Relaxed surfaces of KSnP (R3m)

Miller indices refer to the conventional cell with roughly a = 3.9 Å, c = 19.1 Å. A slab's termination, or an adsorbate's site, needn't be the most stable one. Unless it was free, the lattice is the bulk crystal's, which may come from another functional.

A (11-20) slab with H added as an adsorbate (1 H, 5 K, 5 P and 5 Sn atoms, net moment 1 μB), relaxed in r2SCAN with the first 9 atoms held:
16
Lattice="6.8724 0 0 2.2908 6.5955 0 0 0 23.4956" pbc="T T F"
K 2.293 6.555 6.275
P 4.646 2.27 6.563
Sn 6.549 3.775 6.973
Sn 3.515 3.718 8.425
P 1.236 2.354 8.483
K 3.484 0.145 8.565
K 0.015 0.02 10.498
P 4.602 2.496 10.498
Sn 6.92 3.684 10.498
K 3.5 0.068 12.545
P 1.212 2.376 12.482
Sn 3.449 3.765 12.453
P 4.785 2.466 14.318
Sn 7.054 3.727 14.42
K 0.114 0.053 14.814
H 4.168 3.055 15.458

A (11-20) slab with H added as an adsorbate (1 H, 5 K, 5 P and 5 Sn atoms, net moment 1 μB), relaxed in r2SCAN with the first 9 atoms held:
16
Lattice="6.8724 0 0 2.2908 6.5955 0 0 0 23.4956" pbc="T T F"
K 2.293 6.555 6.275
P 4.646 2.27 6.563
Sn 6.549 3.775 6.973
Sn 3.515 3.718 8.425
P 1.236 2.354 8.483
K 3.484 0.145 8.565
K 0.015 0.02 10.498
P 4.602 2.496 10.498
Sn 6.92 3.684 10.498
P 1.219 2.378 12.434
Sn 3.455 3.749 12.494
K 3.51 0.086 12.664
P 4.641 2.585 14.421
Sn 6.942 3.725 14.369
K 6.894 0.15 14.98
H 7.619 2.656 15.637

A (11-20) slab with H added as an adsorbate (1 H, 5 K, 5 P and 5 Sn atoms, net moment 1 μB), relaxed in r2SCAN with the first 9 atoms held:
16
Lattice="6.8724 0 0 2.2908 6.5955 0 0 0 23.4956" pbc="T T F"
K 2.293 6.555 6.275
P 4.646 2.27 6.563
Sn 6.549 3.775 6.973
Sn 3.515 3.718 8.425
P 1.236 2.354 8.483
K 3.484 0.145 8.565
K 0.015 0.02 10.498
P 4.602 2.496 10.498
Sn 6.92 3.684 10.498
P 1.246 2.365 12.408
K 3.431 0.023 12.498
Sn 3.473 3.752 12.497
H 6.94 5.047 14.029
P 4.77 2.349 14.203
Sn 7.102 3.329 14.596
K 9.092 6.419 14.882

A (11-20) slab with H added as an adsorbate (1 H, 5 K, 5 P and 5 Sn atoms, net moment 1 μB), relaxed in r2SCAN with the first 9 atoms held:
16
Lattice="6.8724 0 0 2.2908 6.5955 0 0 0 23.4956" pbc="T T F"
K 2.293 6.555 6.275
P 4.646 2.27 6.563
Sn 6.549 3.775 6.973
Sn 3.515 3.718 8.425
P 1.236 2.354 8.483
K 3.484 0.145 8.565
K 0.015 0.02 10.498
P 4.602 2.496 10.498
Sn 6.92 3.684 10.498
Sn 4.105 4.324 12.312
P 7.512 2.245 12.654
H 1.977 2.721 12.799
K 3.73 0.753 12.997
Sn 6.645 4.039 14.337
P 4.251 3.43 14.683
K 2.603 6.258 15.078

A (11-20) slab (5 K, 5 P and 5 Sn atoms), relaxed in r2SCAN with the first 9 atoms held:
15
Lattice="6.8724 0 0 2.2908 6.5955 0 0 0 23.4956" pbc="T T F"
K 2.293 6.555 6.275
P 4.646 2.27 6.563
Sn 6.549 3.775 6.973
Sn 3.515 3.718 8.425
P 1.236 2.354 8.483
K 3.484 0.145 8.565
K 0.015 0.02 10.498
P 4.602 2.496 10.498
Sn 6.92 3.684 10.498
K 3.485 0.143 12.428
P 1.233 2.353 12.513
Sn 3.515 3.717 12.573
Sn 6.543 3.775 14.024
P 4.644 2.265 14.437
K 2.3 6.567 14.728
